Relaxed surfaces of CuHgTeBr (Pmma)

Miller indices refer to the conventional cell with roughly a = 9.3 Å, b = 4.5 Å, c = 11.0 Å. A slab's termination, or an adsorbate's site, needn't be the most stable one. Unless it was free, the lattice is the bulk crystal's, which may come from another functional.

A (001) slab (4 Br, 4 Cu, 4 Hg and 4 Te atoms), relaxed in r2SCAN:
16
Lattice="4.4952 0 0 0 9.4737 0 0 0 25.3587" pbc="T T F"
Br 0 7.105 7.156
Cu 0 5.776 9.096
Cu 0 8.435 9.096
Hg 2.248 2.368 9.991
Te 2.248 5.058 9.971
Te 2.248 9.153 9.971
Br 0 2.368 12.28
Hg 2.248 0 12.679
Hg 2.248 4.737 12.679
Br 0 7.105 13.078
Te 2.248 0.321 15.387
Te 2.248 4.416 15.387
Hg 2.248 7.105 15.368
Cu 0 1.039 16.263
Cu 0 3.698 16.263
Br 0 2.368 18.202

A (101) slab (16 Br, 16 Cu, 16 Hg and 16 Te atoms), relaxed in r2SCAN with the first 26 atoms held:
64
Lattice="8.9904 0 0 0 14.415 0 0 0 28.5408" pbc="T T F"
Br 0 1.857 12.223
Br 4.495 1.857 12.223
Br 0 8.852 12.408
Br 4.495 8.852 12.408
Te 2.248 5.36 12.742
Te 6.743 5.36 12.742
Cu 0 6.47 12.695
Cu 4.495 6.47 12.695
Te 2.248 12.595 12.718
Te 6.743 12.595 12.718
Cu 0 12.398 13.812
Cu 4.495 12.398 13.812
Hg 2.248 3.113 14.27
Hg 6.743 3.113 14.27
Cu 0 8.244 14.729
Cu 4.495 8.244 14.729
Te 2.248 0.866 15.799
Te 6.743 0.866 15.799
Te 2.248 8.046 15.823
Te 6.743 8.046 15.823
Cu 0 14.171 15.845
Cu 4.495 14.171 15.845
Br 0 11.789 16.132
Br 4.495 11.789 16.132
Br 0 4.369 16.318
Br 4.495 4.369 16.318
Hg 6.743 11.448 8.102
Br 0.043 12.856 8.151
Br 4.452 12.856 8.151
Te 2.248 9.219 8.524
Te 2.248 1.843 8.71
Te 6.743 1.892 8.684
Cu 4.515 0.722 8.768
Cu 8.971 0.722 8.768
Te 6.743 8.827 8.874
Br 0.005 5.597 9.102
Br 4.491 5.597 9.102
Cu 0.159 7.964 9.082
Cu 4.337 7.964 9.082
Hg 2.248 4.041 10.344
Hg 6.743 4.034 10.366
Hg 2.248 10.859 10.597
Hg 6.743 0.264 10.919
Hg 2.248 0.3 10.991
Hg 6.743 10.421 11.088
Hg 2.248 10.22 17.453
Hg 6.743 5.926 17.55
Hg 2.248 5.962 17.622
Hg 6.743 9.782 17.944
Hg 2.248 2.192 18.175
Hg 6.743 2.186 18.197
Br 4.5 0.629 19.439
Br 8.986 0.629 19.439
Cu 4.654 12.677 19.459
Cu 8.832 12.677 19.459
Te 2.248 11.814 19.666
Te 6.743 4.383 19.831
Cu 0.02 5.504 19.773
Cu 4.476 5.504 19.773
Te 2.248 4.335 19.856
Te 6.743 11.422 20.017
Br 4.538 7.786 20.39
Br 8.948 7.786 20.39
Hg 2.248 9.193 20.439

A (100) slab (8 Br, 8 Cu, 8 Hg and 8 Te atoms), relaxed in r2SCAN with the first 16 atoms held:
32
Lattice="4.4952 0 0 0 10.8647 0 0 0 31.8582" pbc="T T F"
Br 0 0.399 11.867
Hg 2.248 2.838 11.867
Br 0 5.315 11.867
Cu 0 7.299 13.216
Te 2.248 8.167 13.911
Hg 2.248 0 14.235
Te 2.248 2.698 14.56
Cu 0 3.566 15.255
Br 0 5.549 16.604
Hg 2.248 8.027 16.604
Br 0 10.466 16.604
Cu 0 3.566 17.953
Te 2.248 2.698 18.647
Hg 2.248 0 18.972
Te 2.248 8.167 19.297
Cu 0 7.299 19.991
Br 0 8.837 5.596
Hg 2.248 8.28 7.057
Br 0 5.639 7.75
Cu 0 3.523 8.728
Te 2.248 2.543 9.181
Te 2.248 8.06 9.759
Hg 2.248 10.758 9.83
Cu 0 6.84 9.938
Br 0 0.219 21.233
Hg 2.248 3.084 21.334
Br 0 5.321 21.36
Cu 0 7.508 22.622
Cu 0 1.776 23.037
Te 2.248 8.035 23.567
Hg 2.248 10.681 23.656
Te 2.248 2.592 24.041

A (010) slab (12 Br, 12 Cu, 12 Hg and 12 Te atoms), relaxed in r2SCAN with the first 16 atoms held:
48
Lattice="9.4737 0 0 0 10.8647 0 0 0 25.498" pbc="T T F"
Br 7.105 0.399 11.625
Cu 1.019 3.566 11.625
Cu 3.718 3.566 11.625
Br 7.105 5.315 11.625
Br 2.368 5.549 11.625
Cu 5.756 7.299 11.625
Cu 8.454 7.299 11.625
Br 2.368 10.466 11.625
Hg 0 0 13.873
Hg 4.737 0 13.873
Te 0.325 2.698 13.873
Te 4.412 2.698 13.873
Hg 7.105 2.838 13.873
Hg 2.368 8.027 13.873
Te 5.062 8.167 13.873
Te 9.149 8.167 13.873
Br 7.105 5.026 6.555
Br 2.368 5.839 6.555
Br 7.105 0.364 7.102
Br 2.368 10.501 7.102
Cu 1.019 4.485 7.825
Cu 3.718 4.485 7.825
Cu 5.756 6.38 7.825
Cu 8.454 6.38 7.825
Hg 0 0 8.606
Hg 4.737 0 8.606
Te 0.307 2.731 9.377
Te 4.43 2.731 9.377
Te 5.044 8.134 9.377
Te 9.167 8.134 9.377
Hg 7.105 2.742 9.573
Hg 2.368 8.123 9.573
Br 7.105 0.329 16.087
Br 7.105 5.406 16.12
Br 2.368 5.459 16.12
Br 2.368 10.536 16.087
Cu 0.97 3.476 16.192
Cu 3.767 3.476 16.192
Cu 5.707 7.388 16.192
Cu 8.503 7.388 16.192
Hg 0 0 18.062
Hg 4.737 0 18.062
Hg 7.105 2.846 18.179
Hg 2.368 8.019 18.179
Te 0.296 2.668 18.464
Te 4.44 2.668 18.464
Te 5.033 8.197 18.464
Te 9.177 8.197 18.464
